Relaxed surfaces of Nb5Sb4 (I4/m)

Miller indices refer to the conventional cell with roughly a = 10.3 Å, c = 3.6 Å. A slab's termination, or an adsorbate's site, needn't be the most stable one. Unless it was free, the lattice is the bulk crystal's, which may come from another functional.

A (110) slab (10 Nb and 8 Sb atoms), relaxed in r2SCAN:
18
Lattice="3.5807 0 0 1.7904 7.3441 0 0 0 27.2015" pbc="T T F"
Sb 1.79 5.556 7.37
Nb 1.79 0.335 7.902
Sb 3.581 2.484 8.094
Nb 3.581 4.869 9.504
Nb 1.79 7.26 9.938
Nb 1.79 2.303 10.336
Sb 1.79 4.751 11.7
Nb 3.581 6.837 12.239
Sb 3.581 1.691 12.428
Sb 3.581 5.653 14.774
Nb 3.581 0.507 14.962
Sb 1.79 2.593 15.501
Nb 1.79 5.041 16.865
Nb 1.79 0.084 17.264
Nb 3.581 2.475 17.697
Sb 3.581 4.86 19.108
Nb 1.79 7.009 19.3
Sb 1.79 1.788 19.832

A (210) slab (25 Nb and 20 Sb atoms), relaxed in r2SCAN:
45
Lattice="3.5807 0 0 0 23.2242 0 0 0 28.9782" pbc="T T F"
Sb 0 16.289 7.183
Nb 1.79 14.105 7.833
Sb 0 11.815 7.954
Sb 1.79 8.848 9.522
Nb 1.79 16.029 9.457
Nb 0 6.732 10.027
Nb 0 13.911 10.051
Sb 1.79 4.547 10.186
Nb 1.79 11.557 10.203
Nb 0 9.308 11.733
Sb 0 16.405 11.705
Sb 0 1.805 11.873
Nb 1.79 6.939 12.104
Nb 1.79 14.249 12.333
Nb 0 4.529 12.424
Sb 0 12.057 12.37
Nb 1.79 22.936 12.457
Sb 0 20.754 12.652
Sb 1.79 9.382 13.903
Nb 1.79 2.355 14.06
Sb 1.79 18.13 14.429
Nb 0 0 14.489
Sb 1.79 5.094 14.549
Nb 0 7.245 14.458
Nb 0 15.979 14.52
Nb 1.79 20.87 14.918
Sb 1.79 13.842 15.076
Sb 0 2.47 16.326
Nb 1.79 0.288 16.521
Nb 1.79 8.975 16.645
Sb 0 11.167 16.609
Nb 0 18.695 16.554
Nb 1.79 16.285 16.874
Sb 0 21.42 17.105
Nb 0 13.916 17.245
Sb 0 6.819 17.273
Nb 1.79 11.667 18.776
Sb 1.79 18.677 18.792
Nb 0 9.313 18.928
Nb 0 16.493 18.951
Nb 1.79 7.195 19.522
Sb 1.79 14.376 19.456
Sb 0 11.409 21.024
Nb 1.79 9.119 21.146
Sb 0 6.935 21.795

A (120) slab (25 Nb and 20 Sb atoms), relaxed in r2SCAN:
45
Lattice="3.5807 0 0 0 23.2242 0 0 0 29.9875" pbc="T T F"
Sb 0 22.299 6.875
Nb 1.79 0.772 8.411
Nb 1.79 21.557 9.032
Sb 0 2.828 9.406
Sb 1.79 6.156 9.694
Nb 0 0.031 10.472
Nb 0 7.998 10.867
Sb 0 20.323 10.97
Nb 0 4.783 11.444
Nb 1.79 2.097 11.529
Sb 1.79 9.973 11.743
Sb 0 13.102 12.03
Nb 1.79 22.005 12.448
Nb 1.79 6.961 12.663
Nb 1.79 14.947 13.213
Sb 0 0.82 13.339
Sb 1.79 4.029 13.511
Nb 0 9.115 13.816
Nb 1.79 11.786 13.88
Sb 0 16.948 14.025
Sb 1.79 20.014 14.385
Nb 0 5.827 14.691
Nb 0 13.934 14.994
Nb 0 22.042 15.296
Sb 1.79 7.855 15.603
Sb 0 10.921 15.962
Nb 1.79 16.083 16.107
Nb 0 18.754 16.171
Sb 1.79 0.616 16.476
Sb 0 3.825 16.649
Nb 1.79 12.922 16.774
Nb 1.79 20.908 17.324
Nb 1.79 5.864 17.539
Sb 0 14.767 17.957
Sb 1.79 17.896 18.245
Nb 1.79 2.548 18.459
Nb 0 23.086 18.543
Sb 0 7.546 19.017
Nb 0 19.871 19.121
Nb 0 4.614 19.515
Sb 1.79 21.713 20.294
Sb 0 1.817 20.581
Nb 1.79 6.312 20.956
Nb 1.79 3.873 21.576
Sb 0 5.57 23.112
